Relaxed structures from a DFT study of the aqueous cleavage of the Ge-Sn bond of Ge(OH)3-SnH3 (a cluster model of GeSn) by F⁻; 3 further explicit waters

They can include metastable forms and fragments. Learned potentials proposed many of the starting structures.

The reactants' complex (1 F, 1 Ge, 12 H, 6 O and 1 Sn atoms, charge -1, singlet), relaxed in B3LYP-D4 in a continuum of water:
21
pbc="F F F"
O -0.001 -1.596 -0.515
Ge 1.315 -0.325 -0.648
O 0.589 0.826 -1.809
O 1.437 0.451 0.973
Sn 3.628 -1.265 -1.434
F -1.6 1.891 -0.956
O -0.754 1.995 1.511
O -2.532 -0.469 -0.288
O -2.525 -0.019 2.401
H 0.221 -2.287 0.13
H -0.266 1.243 -1.479
H 0.642 1.009 1.193
H 4.201 -2.33 -0.228
H 4.702 0.047 -1.646
H 3.384 -2.094 -2.908
H -1.365 1.367 1.956
H -1.098 2.033 0.576
H -2.265 0.445 -0.578
H -1.689 -0.972 -0.365
H -2.62 -0.233 1.434
H -3.403 0.283 2.68

The products' complex (1 F, 1 Ge, 12 H, 6 O and 1 Sn atoms, charge -1, singlet), relaxed in B3LYP-D4 in a continuum of water:
21
pbc="F F F"
O -0.636 2.06 2.033
Ge -0.297 1.646 0.307
O 0.823 2.641 -0.709
O 1.078 0.535 0.885
Sn 1.065 -1.6 -2.608
F -1.722 2.807 -0.205
O -1.191 0.285 -0.5
O -1.754 -1.874 1.183
O 0.511 -1.304 2.769
H -1.38 2.68 2.071
H 0.315 3.335 -1.157
H 1.506 0.095 0.134
H 2.112 -0.705 -1.589
H 2.02 -2.548 -3.671
H 0.099 -0.527 -3.523
H -1.994 0.633 -0.92
H -0.999 -1.79 1.807
H 0.08 -2.629 -1.663
H 0.766 -0.626 2.085
H -1.601 -1.134 0.554
H 1.201 -1.982 2.718

An intermediate (1 F, 1 Ge, 12 H, 6 O and 1 Sn atoms, charge -1, singlet), relaxed in B3LYP-D4 in a continuum of water:
21
pbc="F F F"
O 1.17 0.504 -0.135
Ge 0.117 -0.904 0.601
O -1.133 0.359 1.052
O -0.154 -1.635 -1.064
Sn 1.828 -1.938 2.294
F -1.203 -2.234 1.257
O -1.977 2.086 -0.929
O 0.675 2.88 -1.26
O -1.581 0.016 -2.811
H 2.053 0.182 -0.37
H -1.875 -0.101 1.474
H -0.699 -2.431 -0.954
H 3.394 -1.259 2.101
H 1.929 -3.633 2.048
H 1.299 -1.652 3.901
H -1.755 1.471 -0.189
H -1.118 2.534 -1.095
H 0.985 3.556 -0.639
H 0.896 2.008 -0.827
H -1.788 0.777 -2.225
H -1.063 -0.584 -2.228

An intermediate (1 F, 1 Ge, 12 H, 6 O and 1 Sn atoms, charge -1, singlet), relaxed in B3LYP-D4 in a continuum of water:
21
pbc="F F F"
O 1.53 -0.749 0.653
Ge 2.038 0.495 -0.49
O 1.697 0.116 -2.182
O 1.616 2.109 0.048
Sn -1.845 0.1 -2.006
F 3.801 0.509 -0.468
O 0.112 -2.737 -0.408
O -0.192 -0.003 2.679
O -0.828 2.175 1.125
H 1.038 -1.512 0.225
H 0.719 0.144 -2.347
H 0.686 2.156 0.426
H -3.417 -0.057 -2.852
H -2.566 1.138 -0.717
H -2.151 -1.395 -1.029
H -0.123 -3.39 0.27
H -0.736 -2.303 -0.644
H 0.31 0.236 3.473
H 0.485 -0.293 2.023
H -1.469 1.84 0.464
H -0.705 1.424 1.756

An intermediate (1 F, 1 Ge, 12 H, 6 O and 1 Sn atoms, charge -1, singlet), relaxed in B3LYP-D4 in a continuum of water:
21
pbc="F F F"
O 0.391 3.117 0.636
Ge 0.059 1.534 1.412
O 1.223 0.805 2.567
O -1.357 0.586 0.864
Sn -1.519 -2.14 -1.717
F -0.945 2.291 2.764
O 0.156 0.984 -2.392
O 1.727 -1.799 0.308
O 1.256 0.775 -0.005
H -0.089 3.819 1.104
H 0.943 0.993 3.476
H -1.184 0.078 0.049
H -1.576 -3.347 -3.042
H -2.892 -2.905 -0.854
H -0.318 -3.132 -0.792
H -0.425 1.762 -2.423
H 0.883 0.893 -0.933
H 1.72 -2.021 1.253
H 0.97 -2.298 -0.073
H 1.436 -0.209 0.113
H -0.459 0.216 -2.314

A reactant or product on its own (1 Ge, 6 H, 3 O and 1 Sn atoms, singlet), relaxed in B3LYP-D4 in a continuum of water:
11
pbc="F F F"
O -2.094 -0.642 -0.15
Ge -0.361 -0.566 0.392
O 0.138 -2.298 0.31
O -0.402 -0.466 2.198
Sn 1.116 1.217 -0.856
H -2.398 0.211 -0.502
H 0.283 -2.593 -0.602
H -0.485 0.45 2.508
H 2.706 1.077 -0.251
H 0.452 2.754 -0.523
H 1.045 0.856 -2.523
